Relaxed point defects in Al2GeSe (I-42d)

Each is one defect in a periodic cell, named by the atoms that it adds and removes. Nearby atoms may have rearranged, and its site needn't be the most stable one. Unless it was free, the lattice is the bulk crystal's, which may come from another functional.

One Se vacancy (Al32Ge16Se15), relaxed in r2SCAN+rVV10:
63
Lattice="-11.4135 0 0 0 -11.4135 0 17.1203 17.1203 11.5458" pbc="T T T"
Se -2.853 -8.575 0.009
Ge 0 -5.707 0
Se -8.561 -2.838 0.009
Ge -5.707 0 0
Ge 0 0 0.002
Al -1.347 -1.421 1.437
Al 1.347 1.421 1.437
Al -1.323 -7.164 1.455
Al -7.024 -7.126 1.452
Al -4.389 -4.288 1.452
Al 1.323 -4.249 1.455
Al -7.04 -1.417 1.463
Al -4.374 1.417 1.463
Se -2.843 -5.713 2.892
Se 2.843 -5.7 2.892
Ge -5.699 -2.845 2.899
Ge -0.013 -2.815 2.904
Se -2.826 0.012 2.908
Se 2.826 -0.012 2.908
Ge -5.715 2.845 2.899
Ge 0.013 2.815 2.904
Al -1.429 -4.168 4.332
Al 4.25 -4.142 4.331
Al -4.258 -1.516 4.33
Al 4.258 1.516 4.33
Al -4.25 4.142 4.331
Al 1.429 4.168 4.332
Al 1.253 -1.381 4.438
Al -1.253 1.381 4.438
Ge -2.79 -2.782 5.789
Ge 2.782 -2.79 5.756
Se 5.707 0 5.778
Ge -2.782 2.79 5.756
Ge 2.79 2.782 5.789
Se 0 5.707 5.768
Se 5.707 5.707 5.773
Al 1.381 1.253 7.108
Al 10.033 10.16 7.108
Al 7.246 1.429 7.214
Al 4.142 4.25 7.215
Al 9.898 4.258 7.216
Al 1.516 7.155 7.216
Al 7.271 7.164 7.215
Al 4.168 9.984 7.214
Se 11.425 2.826 8.638
Ge 2.845 5.715 8.646
Ge 8.569 5.699 8.646
Se 11.402 8.587 8.638
Ge 2.815 11.401 8.642
Ge 8.598 11.426 8.642
Se 5.7 2.843 8.653
Se 5.713 8.57 8.653
Al 7.126 4.389 10.094
Al 12.83 4.374 10.083
Al 4.288 7.024 10.094
Al 9.997 7.04 10.083
Al 7.164 10.091 10.091
Al 12.834 10.066 10.109
Al 4.249 12.736 10.091
Al 9.993 12.761 10.109
Se 8.575 8.561 11.537
Ge 11.414 11.414 11.544
Se 14.252 14.266 11.537
